Relaxed point defects in TaNbV2Ni2 (Amm2)

Each is one defect in a periodic cell, named by the atoms that it adds and removes. Nearby atoms may have rearranged, and its site needn't be the most stable one. Unless it was free, the lattice is the bulk crystal's, which may come from another functional.

One interstitial N atom (NNb8Ni16Ta8V16), relaxed in r2SCAN with the lattice free:
49
Lattice="8.185 4.8664 0 -8.185 4.8663 0 0 -4.8663 8.3605" pbc="T T T"
V -3.985 2.444 0.17
V 3.985 2.444 0.17
V 0 6.116 0.632
V 0 8.505 0.632
V 0 1.176 0.687
V 0 3.712 0.687
Ni -2.114 7.311 1.431
Ni 2.114 7.311 1.431
Ni -2.059 2.444 1.455
Ni 2.059 2.444 1.455
Ni -4.092 1.205 2.236
Ni 4.091 1.206 2.236
Ni -4.092 3.683 2.236
Ni 4.091 3.683 2.236
Nb -1.573 0.001 2.771
Nb 1.573 0.001 2.771
Nb -1.573 4.888 2.771
Nb 1.573 4.888 2.771
V 0 7.311 2.83
V 0 2.444 2.916
Ta -2.605 2.444 4.109
Ta 2.605 2.444 4.109
Ta -5.626 2.444 4.171
Ta 5.626 2.444 4.171
V -4.093 0.011 4.301
V 4.092 0.011 4.301
V 0 -1.176 4.881
V 0 6.064 4.881
V 0 1.299 4.959
V 0 3.589 4.959
Ni -2.091 0.034 5.596
Ni 2.091 0.034 5.596
Ni -2.091 4.855 5.596
Ni 2.091 4.855 5.596
Ni -4.007 -1.212 6.397
Ni 4.007 -1.212 6.397
Ni -4.178 1.234 6.397
Ni 4.178 1.234 6.397
Nb -1.55 -2.422 6.942
Nb 1.55 -2.422 6.942
V 0 0.101 7.03
Nb -1.968 2.444 6.95
N 0 2.444 7.026
Nb 1.967 2.444 6.95
V 0 4.787 7.03
Ta -5.576 0.03 8.354
Ta -2.609 -0.008 8.354
Ta 2.609 -0.008 8.354
Ta 5.576 0.03 8.354
